Relaxed point defects in TaNi13Al4Pd2 (P4/m)

Each is one defect in a periodic cell, named by the atoms that it adds and removes. Nearby atoms may have rearranged, and its site needn't be the most stable one. Unless it was free, the lattice is the bulk crystal's, which may come from another functional.

One Al vacancy (Al15Ni52Pd8Ta4, net moment 11 μB), relaxed in r2SCAN:
79
Lattice="0 -8.0578 7.1763 -8.0578 0 7.1763 -16.1156 -16.1156 14.3526" pbc="T T T"
Ni -0.833 -1.606 1.795
Al -1.647 -3.226 3.617
Ni -4.844 -5.59 5.376
Ni -2.46 -4.845 5.385
Ni -5.594 -3.215 5.381
Ni -5.668 -7.212 7.176
Al -3.213 -6.385 7.176
Al -6.384 -4.847 7.176
Ni -7.214 -2.39 7.176
Ni -8.881 -9.664 8.968
Ni -6.455 -8.882 8.976
Pd -4.03 -8.057 8.98
Ni -9.655 -7.229 8.971
Ni -7.227 -6.457 8.973
Ni -4.844 -5.59 8.976
Pd -8.062 -4.031 8.967
Al -9.705 -11.284 10.736
Ni -4.031 -12.086 10.764
Ni -7.213 -10.452 10.759
Al -4.849 -9.73 10.767
Ni -10.442 -8.909 10.756
Ta -8.054 -8.052 10.777
Ni -5.674 -7.2 10.774
Al -11.28 -6.379 10.751
Ni -8.903 -5.669 10.77
Ni -11.27 -10.524 12.548
Pd -12.088 -8.057 12.549
Ni -12.938 -13.622 12.601
Ni -10.531 -12.903 12.561
Pd -8.062 -12.089 12.562
Ni -13.65 -11.271 12.57
Ni -8.891 -9.664 12.557
Ni -6.459 -8.89 12.56
Ni -9.664 -7.232 12.556
Ni -13.745 -15.211 14.353
Al -11.279 -14.436 14.353
Ni -8.908 -13.735 14.353
Ni -12.13 -12.086 14.353
Al -9.755 -11.281 14.353
Ni -15.241 -10.456 14.353
Al -12.894 -9.724 14.353
Ni -10.45 -8.908 14.353
Ta -16.107 -8.071 14.353
Ta -8.061 -8.064 14.353
Ni -14.517 -16.948 16.146
Pd -12.09 -16.105 16.137
Ni -17.722 -15.29 16.149
Ni -15.284 -14.503 16.116
Ni -12.938 -13.622 16.104
Ni -10.531 -12.903 16.144
Pd -16.077 -12.104 16.1
Ni -13.65 -11.271 16.135
Ni -11.27 -10.524 16.157
Ni -12.089 -20.143 17.941
Ni -15.271 -18.51 17.946
Al -12.907 -17.788 17.939
Ni -18.499 -16.967 17.949
Ta -16.112 -16.109 17.928
Ni -13.732 -15.258 17.931
Ni -16.961 -13.727 17.935
Al -14.452 -12.899 17.928
Al -19.338 -14.436 17.954
Ni -19.329 -18.58 19.74
Ni -16.939 -17.721 19.737
Ni -14.513 -16.94 19.729
Pd -20.148 -16.105 19.745
Ni -17.712 -15.287 19.734
Ni -15.285 -14.515 19.733
Pd -16.077 -20.162 19.781
Ni -16.962 -21.798 21.529
Ni -20.142 -20.142 21.529
Al -17.77 -19.334 21.529
Al -20.972 -17.775 21.529
Ni -18.499 -16.965 21.529
Ni -18.575 -20.96 23.32
Ni -21.709 -19.331 23.325
Ni -19.329 -18.58 23.318
Al -22.51 -20.957 25.13
Ni -23.341 -22.56 26.941
